Relaxed structures from a DFT study of an O vacancy near the interface of Al2O3 on Ge(001)

They can include metastable forms and reference structures, such as a clean host or a free molecule. Learned potentials proposed many of the starting structures, and made any amorphous part.

A periodic cell (Al52Ge96H4O89, charge +2), relaxed in r2SCAN:
241
Lattice="11.3521 0 0 0 11.3521 0 0.9681 0.4424 29.8057" pbc="T T T"
O 8.538 8.864 0.13
Ge 5.073 10.564 0.449
Ge 2.078 1.928 0.452
Ge 4.371 4.091 0.534
Ge 7.507 1.408 0.708
Ge 10.672 4.897 0.693
Ge 1.172 6.541 0.752
Ge 9.949 9.778 0.911
Ge 7.64 7.53 1.008
Ge 3.379 0.32 1.876
Ge 0.34 3.032 1.88
Ge 6.012 2.893 1.966
Ge 3.116 5.713 1.975
Ge 0.316 8.473 2.034
Ge 5.889 8.819 2.041
Ge 8.818 0.095 2.231
Ge 8.979 5.847 2.151
Ge 1.798 10.126 3.216
Ge 10.331 1.588 3.399
Ge 7.384 4.424 3.366
Ge 4.511 7.244 3.353
Ge 4.657 1.567 3.523
Ge 1.786 4.285 3.466
Ge 10.297 7.247 3.644
Ge 7.396 10.021 3.588
Ge 0.401 0.144 4.774
Ge 8.838 2.993 4.792
Ge 5.982 5.854 4.792
Ge 3.117 8.684 4.766
Ge 6.013 0.129 4.944
Ge 3.196 2.94 4.913
Ge 0.381 5.744 4.896
Ge 8.836 8.643 4.985
Ge 1.763 1.522 6.295
Ge 7.451 1.58 6.284
Ge 4.594 4.429 6.257
Ge 10.249 4.373 6.266
Ge 1.747 7.248 6.259
Ge 7.387 7.204 6.309
Ge 4.547 10.045 6.258
Ge 10.295 10.12 6.259
Ge 8.871 0.163 7.694
Ge 0.305 2.952 7.675
Ge 6.004 2.999 7.676
Ge 3.172 5.835 7.675
Ge 8.833 5.786 7.687
Ge 0.308 8.652 7.674
Ge 5.967 8.65 7.685
Ge 3.166 11.454 7.7
Ge 4.584 1.553 9.097
Ge 10.263 1.566 9.13
Ge 1.728 4.399 9.08
Ge 7.428 4.381 9.107
Ge 4.566 7.242 9.106
Ge 10.229 7.229 9.107
Ge 1.725 10.057 9.09
Ge 7.407 10.08 9.084
Ge 6.025 0.165 10.529
Ge 3.107 2.937 10.502
Ge 8.82 2.962 10.533
Ge 6.007 5.825 10.473
Ge 11.664 5.813 10.524
Ge 3.116 8.64 10.496
Ge 8.797 8.65 10.52
Ge 11.691 11.491 10.503
Ge 4.566 4.395 11.814
Ge 10.262 4.352 11.935
Ge 4.52 10.089 11.857
Ge 10.234 10.112 11.875
Ge 1.699 1.529 12.002
Ge 7.444 1.563 12.005
Ge 7.364 7.222 11.952
Ge 1.7 7.271 11.958
Ge 3.163 5.774 13.24
Ge 5.939 3.04 13.293
Ge 8.84 5.78 13.311
Ge 5.874 8.682 13.286
Ge 11.618 8.757 13.34
Ge 11.555 2.875 13.447
Ge 3.152 11.436 13.384
Ge 8.95 11.507 13.401
Ge 1.784 4.329 14.644
Ge 7.348 10.102 14.598
Ge 4.657 1.5 14.719
Ge 7.462 4.32 14.749
Ge 4.461 7.217 14.714
Ge 10.197 7.295 14.688
Ge 1.635 10.15 14.888
Ge 10.135 1.611 15.123
Ge 11.762 5.891 15.879
Ge 6.235 6.051 15.923
Ge 6.467 0.523 15.973
Ge 8.539 8.56 16
Ge 3.086 2.788 16.074
Ge 2.762 8.361 16.127
Ge 7.985 2.48 16.334
Ge 0.559 0.416 16.54
O 7.412 7.243 16.664
O 1.491 7.072 16.885
O 1.76 1.883 17.077
H 11.045 5.204 17.059
O 6.389 3.175 17.342
O 3.531 9.163 17.443
O 9.073 9.437 17.395
H 5.963 11.531 17.36
O 3.535 3.561 17.629
O 5.68 5.863 17.645
O 8.731 2.37 18.044
O 11.667 10.975 18.061
O 6.424 9.175 18.164
Al 5.247 4.222 18.332
Al 1.852 3.11 18.542
Al 6.479 7.341 18.453
Al 1.034 6.799 18.656
Al 4.727 9.22 18.655
Al 7.082 2.497 18.948
O 1.667 5.123 18.928
Al 8.198 9.411 18.924
O 11.436 3.077 18.993
O 5.753 1.428 19.229
O 1.286 8.354 19.288
O 7.98 7.568 19.383
Al 11.648 9.778 19.365
Al 9.876 2.256 19.525
O 10.798 6.248 19.481
O 4.988 7.712 19.536
O 6.691 4.057 19.679
O 4.402 4.76 19.781
O 10.017 9.103 19.83
O 4.416 10.474 19.854
O 7.646 10.719 19.986
Al 11.311 4.578 20.102
Al 9.585 7.403 20.085
Al 5.966 11.39 20.144
O 2.485 2.984 20.203
O 8.116 1.969 20.34
Al 2.785 4.878 20.349
O 10.198 0.685 20.526
O 9.851 3.757 20.734
O 1.29 10.705 20.686
Al 3.041 10.479 21.004
Al 5.677 4.439 21.076
Al 8.478 0.371 21.312
O 3.172 6.449 21.289
Al 4.662 7.536 21.278
O 1.169 4.929 21.41
Al 11.518 0.397 21.643
Al 8.453 3.169 21.627
O 5.818 6.15 21.584
Al 2.573 2.301 21.82
O 9.042 6.974 21.757
O 3.532 9.019 21.914
O 6.237 11.568 21.922
O 3.383 0.641 21.962
O 4.636 3.276 21.978
O 6.34 8.514 22.041
Al 7.23 6.982 22.178
O 0.835 1.867 22.302
O 7.346 4.282 22.381
Al 1.85 6.26 22.37
O 8.745 1.687 22.586
O 8.449 10.391 22.646
Al 4.87 0.658 22.967
Al 6.716 9.939 23.023
O 11.809 7.048 23.051
O 11.172 10.821 23.137
Al 10.079 6.983 23.183
O 2.54 3.136 23.418
Al 4.26 3.398 23.675
Al 3.843 9.172 23.661
O 5.086 10.44 23.779
O 7.494 6.534 23.904
Al 0.824 2.663 24.042
O 2.445 5.905 24.014
Al 9.645 10.3 23.993
Al 7.035 4.667 24.122
O 4.468 7.679 24.176
O 9.636 8.41 24.181
O 4.789 1.817 24.273
Al 8.723 1.862 24.297
O 5.175 4.796 24.314
O 10.213 5.759 24.446
O 10.136 2.899 24.494
Al 0.954 10.85 24.534
O 7.247 2.808 24.633
O 2.513 9.98 24.569
Al 12.086 5.904 24.66
Al 4.052 6.148 24.792
O 7.096 9.244 24.813
O 1.205 1.174 25.014
Al 8.083 7.804 24.987
O 8.903 11.599 25.029
O 12.128 4.182 25.125
Al 9.785 4.375 25.499
O 11.089 9.977 25.532
O 7.973 4.771 25.778
Al 5.043 1.493 26.022
O 12.022 6.978 26.078
Al 10.718 8.222 26.077
O 6.48 0.455 26.261
Al 6.382 10.034 26.285
Al 3.173 10.097 26.299
O 3.64 0.526 26.384
Al 7.156 3.28 26.387
O 2.733 3.027 26.519
O 3.817 5.841 26.53
O 8.958 7.694 26.496
Al 2.05 1.4 26.699
Al 8.308 0.397 26.798
O 5.423 3.098 26.794
O 4.827 9.563 26.84
Al 0.918 3.82 26.907
O 2.724 8.441 26.88
O 8.388 2.215 27.018
O 10.429 4.065 27.102
Al 2.214 6.735 27.226
O 1.622 10.92 27.164
Al 3.665 4.208 27.389
O 7.858 10.004 27.362
O 11.907 2.155 27.456
Al 11.209 10.609 27.476
O 9.931 0.429 27.562
O 10.688 8.93 27.724
Al 10.109 2.314 27.793
O 1.87 5.025 27.764
Al 8.942 8.746 28.042
Al 3.919 8.579 28.292
Al 6.598 6.751 28.788
O 5.393 7.856 28.831
O 2.636 1.329 28.908
O 2.733 7.221 28.911
H 5.579 10.483 28.922
Al 2.149 11.013 28.934
O 6.347 5.092 28.981
H 11.022 5.086 29.137
O 8.168 7.435 29.061
O 4.013 3.707 29.287
O 3.306 9.863 29.32
O 11.779 10.85 29.293
O 9.647 2.595 29.476
O 7.357 0.739 29.652

A periodic cell (Al52Ge96H4O89, charge +1, net moment 1 μB), relaxed in r2SCAN:
241
Lattice="11.3521 0 0 0 11.3521 0 0.9681 0.4424 29.8057" pbc="T T T"
O 8.522 8.829 0.125
Ge 2.096 1.961 0.441
Ge 4.414 4.218 0.42
Ge 5.054 10.572 0.438
Ge 7.494 1.422 0.703
Ge 10.631 4.899 0.704
Ge 1.126 6.54 0.772
Ge 7.532 7.487 0.927
Ge 9.913 9.76 0.905
Ge 3.369 0.338 1.866
Ge 0.334 3.041 1.869
Ge 5.993 2.956 1.897
Ge 3.112 5.731 1.929
Ge 0.287 8.481 2.038
Ge 5.861 8.821 2.014
Ge 8.917 5.868 2.122
Ge 8.791 0.09 2.223
Ge 1.78 10.138 3.203
Ge 4.483 7.256 3.326
Ge 10.315 1.589 3.378
Ge 1.784 4.309 3.44
Ge 7.366 4.428 3.353
Ge 4.653 1.614 3.481
Ge 10.248 7.254 3.623
Ge 7.357 10.024 3.57
Ge 0.383 0.152 4.761
Ge 8.822 2.998 4.774
Ge 5.956 5.865 4.77
Ge 3.098 8.693 4.751
Ge 5.991 0.156 4.912
Ge 3.179 2.956 4.891
Ge 0.354 5.755 4.866
Ge 8.803 8.655 4.972
Ge 4.575 4.44 6.243
Ge 10.234 4.381 6.247
Ge 1.721 7.257 6.238
Ge 4.529 10.066 6.234
Ge 10.273 10.126 6.245
Ge 1.75 1.533 6.277
Ge 7.433 1.588 6.268
Ge 7.362 7.211 6.295
Ge 8.851 0.171 7.681
Ge 0.29 2.962 7.66
Ge 5.986 3.009 7.662
Ge 3.149 5.845 7.659
Ge 8.815 5.793 7.671
Ge 0.287 8.66 7.66
Ge 5.946 8.665 7.667
Ge 3.148 11.463 7.687
Ge 4.568 1.561 9.085
Ge 10.247 1.575 9.116
Ge 1.712 4.407 9.07
Ge 7.412 4.389 9.095
Ge 10.211 7.235 9.095
Ge 4.545 7.254 9.09
Ge 1.707 10.065 9.077
Ge 7.391 10.087 9.073
Ge 6.009 0.172 10.52
Ge 3.092 2.944 10.493
Ge 8.805 2.97 10.524
Ge 5.989 5.835 10.459
Ge 11.648 5.819 10.516
Ge 3.098 8.648 10.487
Ge 8.781 8.656 10.511
Ge 11.675 11.498 10.493
Ge 4.551 4.402 11.806
Ge 10.248 4.357 11.931
Ge 7.348 7.227 11.944
Ge 4.505 10.094 11.851
Ge 10.221 10.118 11.869
Ge 1.685 1.534 11.996
Ge 7.431 1.568 11.997
Ge 1.686 7.276 11.952
Ge 3.149 5.778 13.237
Ge 5.926 3.047 13.287
Ge 8.825 5.785 13.307
Ge 5.858 8.685 13.281
Ge 11.606 8.763 13.337
Ge 11.542 2.879 13.446
Ge 3.138 11.441 13.38
Ge 8.937 11.512 13.398
Ge 1.774 4.33 14.646
Ge 7.335 10.103 14.593
Ge 4.645 1.505 14.715
Ge 7.453 4.32 14.748
Ge 4.451 7.217 14.715
Ge 10.186 7.299 14.685
Ge 1.628 10.152 14.891
Ge 10.125 1.613 15.125
Ge 11.749 5.894 15.879
Ge 6.226 6.051 15.926
Ge 6.454 0.524 15.969
Ge 8.527 8.562 15.997
Ge 3.079 2.791 16.08
Ge 2.753 8.357 16.133
Ge 7.974 2.48 16.343
Ge 0.552 0.417 16.546
O 7.408 7.241 16.661
O 1.48 7.068 16.888
O 1.754 1.887 17.084
H 11.031 5.206 17.058
O 6.393 3.174 17.346
O 9.065 9.442 17.389
H 5.942 11.524 17.352
O 3.53 9.148 17.451
O 3.537 3.557 17.635
O 5.68 5.86 17.651
O 8.73 2.361 18.052
O 11.665 10.968 18.064
O 6.42 9.166 18.167
Al 5.25 4.22 18.345
Al 6.477 7.336 18.466
Al 1.849 3.114 18.554
Al 1.031 6.79 18.664
Al 4.725 9.209 18.666
O 1.672 5.117 18.931
Al 8.203 9.403 18.928
Al 7.084 2.488 18.957
O 11.432 3.074 19.005
O 5.759 1.41 19.218
O 1.283 8.348 19.287
O 7.988 7.56 19.376
Al 11.647 9.774 19.373
Al 9.874 2.245 19.542
O 10.797 6.239 19.488
O 4.993 7.707 19.553
O 6.682 4.047 19.683
O 4.403 4.756 19.791
O 10.017 9.093 19.827
O 4.414 10.47 19.856
O 7.648 10.71 19.985
Al 11.306 4.571 20.12
Al 9.584 7.393 20.099
Al 5.968 11.38 20.147
O 2.483 2.981 20.212
O 8.114 1.962 20.35
Al 2.787 4.876 20.362
O 10.195 0.673 20.538
O 9.848 3.747 20.749
O 1.289 10.699 20.69
Al 3.042 10.477 21.011
Al 5.681 4.431 21.094
Al 8.461 0.358 21.332
O 3.173 6.451 21.292
Al 4.672 7.532 21.302
O 1.171 4.933 21.415
Al 8.454 3.153 21.646
O 5.828 6.143 21.593
Al 11.514 0.384 21.66
Al 2.58 2.296 21.833
O 9.044 6.959 21.765
O 3.529 9.019 21.918
O 6.252 11.574 21.916
O 3.393 0.635 21.963
O 4.62 3.274 21.985
O 6.344 8.503 22.051
Al 7.236 6.973 22.21
O 0.841 1.853 22.309
O 7.33 4.255 22.383
Al 1.85 6.27 22.376
O 8.752 1.674 22.597
O 8.446 10.381 22.651
Al 4.885 0.645 22.967
O 11.81 7.059 23.054
Al 6.731 9.904 23.066
O 11.178 10.799 23.149
Al 10.072 6.99 23.209
O 2.541 3.118 23.434
Al 4.261 3.382 23.693
Al 3.842 9.168 23.666
O 5.094 10.426 23.772
O 7.506 6.504 23.919
O 2.455 5.892 24.009
Al 9.642 10.258 24.003
Al 0.825 2.644 24.06
Al 7.047 4.649 24.135
O 4.467 7.662 24.139
O 9.597 8.399 24.18
O 4.803 1.799 24.273
Al 8.737 1.842 24.312
O 5.182 4.779 24.322
O 10.243 5.734 24.436
O 10.163 2.87 24.493
Al 0.966 10.833 24.548
O 7.256 2.783 24.641
O 2.529 9.968 24.595
Al 12.102 5.889 24.664
Al 4.067 6.141 24.798
O 7.102 9.218 24.83
O 1.22 1.156 25.025
O 8.924 11.577 25.029
O 12.138 4.168 25.138
Al 8.045 7.738 25.096
Al 9.821 4.355 25.496
O 11.116 9.954 25.546
O 8.019 4.738 25.759
Al 5.08 1.46 26.021
O 12.067 6.963 26.08
Al 10.786 8.219 26.116
O 6.502 0.407 26.265
Al 6.412 9.975 26.333
Al 3.201 10.082 26.336
O 3.662 0.514 26.387
Al 7.177 3.276 26.4
O 2.751 3.022 26.521
O 3.812 5.832 26.528
O 9.089 7.67 26.504
Al 2.077 1.391 26.711
O 5.443 3.067 26.788
Al 8.328 11.725 26.795
Al 0.942 3.808 26.921
O 2.761 8.43 26.903
O 4.849 9.565 26.921
O 8.403 2.195 27.014
O 10.448 4.046 27.106
Al 2.23 6.726 27.239
O 1.644 10.915 27.191
Al 3.694 4.198 27.392
O 7.914 9.985 27.363
O 11.928 2.142 27.464
Al 11.231 10.609 27.5
O 9.953 0.425 27.557
Al 10.126 2.301 27.794
O 1.888 5.012 27.783
O 10.747 8.929 27.764
Al 8.983 8.708 28.043
Al 6.511 6.849 28.337
Al 3.913 8.573 28.378
O 6.272 5.177 28.802
O 2.654 1.341 28.909
O 2.642 7.251 28.929
H 5.557 10.509 28.905
O 8.087 7.454 29.006
O 5.311 7.811 29.043
Al 2.143 11.031 28.966
H 11.019 5.093 29.13
O 4.031 3.721 29.275
O 11.771 10.879 29.32
O 3.282 9.875 29.378
O 9.656 2.582 29.475
O 7.345 0.747 29.653

A periodic cell (Al52Ge96H4O89), relaxed in r2SCAN:
241
Lattice="11.3521 0 0 0 11.3521 0 0.9681 0.4424 29.8057" pbc="T T T"
O 8.444 8.609 0.083
Ge 2.286 2.009 0.477
Ge 4.998 10.476 0.468
Ge 7.455 1.327 0.7
Ge 4.34 4.154 0.704
O 5.711 5.439 0.669
Ge 10.627 4.729 0.753
Ge 1.07 6.455 0.764
Ge 7.354 7.161 0.832
Ge 9.815 9.571 0.869
Ge 3.234 0.181 1.877
Ge 0.334 2.828 1.877
Ge 5.944 2.766 1.986
Ge 5.823 8.656 1.971
Ge 2.917 5.58 2.088
Ge 8.841 5.685 2.096
Ge 0.198 8.349 2.063
Ge 8.747 11.303 2.192
Ge 1.719 9.99 3.233
Ge 4.402 7.141 3.324
Ge 10.241 1.475 3.385
Ge 7.305 4.276 3.377
Ge 4.542 1.432 3.504
Ge 1.594 4.166 3.54
Ge 7.276 9.906 3.535
Ge 10.133 7.111 3.608
Ge 8.748 2.864 4.803
Ge 5.892 5.751 4.758
Ge 3.03 8.559 4.777
Ge 0.315 11.388 4.764
Ge 3.109 2.847 4.904
Ge 0.221 5.651 4.926
Ge 5.917 11.374 4.924
Ge 8.726 8.556 4.954
Ge 4.515 4.336 6.243
Ge 10.208 10.015 6.243
Ge 1.68 1.427 6.285
Ge 7.358 1.464 6.282
Ge 10.133 4.26 6.292
Ge 1.647 7.144 6.259
Ge 7.289 7.111 6.288
Ge 4.453 9.948 6.253
Ge 5.924 2.911 7.667
Ge 11.586 2.866 7.676
Ge 3.092 5.74 7.665
Ge 8.735 5.705 7.687
Ge 5.888 8.566 7.675
Ge 11.58 8.568 7.67
Ge 3.089 11.373 7.697
Ge 8.796 11.418 7.687
Ge 4.508 1.478 9.093
Ge 10.189 1.482 9.122
Ge 1.658 4.318 9.081
Ge 7.341 4.304 9.106
Ge 10.151 7.148 9.101
Ge 4.486 7.164 9.094
Ge 1.645 9.983 9.086
Ge 7.334 9.996 9.08
Ge 3.046 2.871 10.504
Ge 8.76 2.899 10.522
Ge 11.605 5.749 10.518
Ge 5.935 5.763 10.471
Ge 3.053 8.578 10.488
Ge 8.737 8.583 10.517
Ge 11.629 11.429 10.506
Ge 5.965 11.454 10.521
Ge 4.502 4.338 11.815
Ge 10.205 4.293 11.927
Ge 7.304 7.165 11.946
Ge 4.462 10.033 11.85
Ge 10.175 10.051 11.877
Ge 1.642 1.475 12.004
Ge 7.389 1.508 11.998
Ge 1.644 7.216 11.954
Ge 3.116 5.733 13.241
Ge 5.898 3.002 13.287
Ge 8.794 5.736 13.301
Ge 5.83 8.642 13.281
Ge 11.58 8.717 13.341
Ge 11.513 2.839 13.448
Ge 3.112 11.398 13.38
Ge 8.901 11.461 13.399
Ge 7.297 10.068 14.604
Ge 4.624 1.466 14.716
Ge 1.742 4.297 14.653
Ge 7.423 4.286 14.745
Ge 4.428 7.178 14.71
Ge 10.159 7.252 14.677
Ge 1.606 10.122 14.89
Ge 10.108 1.568 15.115
Ge 11.732 5.873 15.886
Ge 6.212 6.031 15.928
Ge 6.438 0.506 15.98
Ge 8.518 8.535 15.986
Ge 3.074 2.773 16.074
Ge 2.757 8.351 16.123
Ge 7.985 2.455 16.324
Ge 0.551 0.41 16.537
O 7.397 7.222 16.666
O 1.463 7.077 16.873
O 1.764 1.87 17.091
H 11.026 5.196 17.076
O 6.405 3.191 17.337
O 3.546 9.136 17.442
O 9.081 9.417 17.369
H 5.914 11.515 17.36
O 3.542 3.552 17.628
O 5.657 5.871 17.653
O 8.751 2.382 18.037
O 6.438 9.181 18.148
O 11.656 10.984 18.062
Al 5.258 4.223 18.338
Al 1.878 3.119 18.55
Al 6.48 7.347 18.458
Al 1.045 6.825 18.645
Al 4.743 9.234 18.655
Al 7.114 2.534 18.946
O 1.69 5.151 18.908
Al 8.212 9.423 18.904
O 11.462 3.1 18.981
O 5.777 1.475 19.229
O 1.292 8.378 19.285
O 10.811 6.269 19.45
O 7.996 7.579 19.367
Al 11.664 9.81 19.38
Al 9.903 2.277 19.519
O 5.016 7.745 19.56
O 6.712 4.096 19.66
O 4.422 4.763 19.79
O 10.029 9.124 19.816
O 4.449 10.52 19.825
O 7.684 10.756 19.945
Al 11.335 4.606 20.082
Al 9.604 7.423 20.063
Al 6.006 11.425 20.121
O 2.503 3.026 20.217
O 8.145 2.004 20.342
Al 2.802 4.926 20.335
O 10.242 0.718 20.518
O 9.88 3.787 20.714
O 1.324 10.762 20.67
Al 3.078 10.551 20.987
Al 5.717 4.468 21.079
O 3.187 6.514 21.233
Al 8.503 0.4 21.308
Al 4.687 7.592 21.321
O 1.181 4.992 21.382
Al 8.504 3.192 21.634
O 5.835 6.183 21.584
Al 11.568 0.465 21.651
O 9.076 6.99 21.729
Al 2.636 2.36 21.846
O 3.453 0.701 21.941
O 3.545 9.099 21.894
O 6.321 11.628 21.888
O 4.686 3.293 21.992
O 6.4 8.552 22.003
Al 7.266 7.008 22.15
O 0.908 1.918 22.325
O 7.379 4.328 22.329
Al 1.849 6.36 22.298
O 8.852 1.714 22.571
O 8.503 10.415 22.618
Al 4.952 0.717 22.939
O 11.842 7.178 22.975
Al 6.773 9.953 23.023
Al 10.131 7.031 23.145
O 11.253 10.893 23.15
O 2.609 3.184 23.454
Al 3.86 9.267 23.647
Al 4.334 3.421 23.704
O 5.145 10.486 23.721
O 2.458 5.95 23.909
O 7.546 6.56 23.87
O 4.483 7.712 23.967
Al 9.727 10.319 23.952
Al 0.898 2.713 24.109
Al 7.102 4.704 24.087
O 9.67 8.453 24.129
O 4.869 1.837 24.275
Al 8.853 1.889 24.291
O 5.222 4.852 24.306
O 10.316 5.766 24.363
O 7.362 2.844 24.514
O 10.268 2.94 24.468
Al 0.805 5.943 24.636
O 2.574 10.089 24.591
Al 1.011 10.966 24.591
Al 4.058 6.222 24.676
O 7.117 9.243 24.786
Al 8.132 7.827 24.961
O 9.005 11.606 24.98
O 1.287 1.271 25.102
O 0.881 4.249 25.193
Al 9.888 4.417 25.478
O 11.159 10.009 25.524
O 8.075 4.783 25.709
Al 5.165 1.503 26.034
O 12.068 7.06 26.013
Al 10.755 8.282 26.055
O 6.588 0.436 26.205
Al 7.294 3.259 26.275
Al 6.432 10.026 26.295
Al 3.205 10.235 26.34
O 3.708 0.642 26.442
O 3.712 6.081 26.388
O 9.049 7.676 26.423
O 5.647 3.044 26.738
Al 8.411 11.718 26.742
O 8.548 2.205 26.843
O 2.868 3.208 26.762
O 4.836 9.63 26.768
O 2.672 8.618 26.946
Al 2.191 1.542 26.952
Al 0.99 3.934 26.994
O 10.477 4.135 27.103
Al 2.17 6.92 27.213
O 1.654 11.027 27.234
O 7.94 9.981 27.306
Al 3.701 4.611 27.448
O 11.967 2.275 27.537
Al 11.258 10.601 27.516
O 10.01 0.449 27.553
O 10.695 8.932 27.709
Al 10.163 2.342 27.788
O 1.9 5.213 27.815
Al 8.925 8.645 28.034
Al 3.842 8.668 28.377
O 5.067 5.077 28.654
O 7.951 7.331 28.839
O 5.314 7.929 28.777
O 2.642 1.379 28.92
Al 6.247 6.57 28.94
O 2.603 7.357 28.949
H 5.581 10.442 28.9
Al 2.111 11.079 29.039
H 11.01 4.945 29.177
O 11.745 10.776 29.347
O 9.521 2.577 29.423
O 3.298 9.957 29.421
O 7.292 0.662 29.669
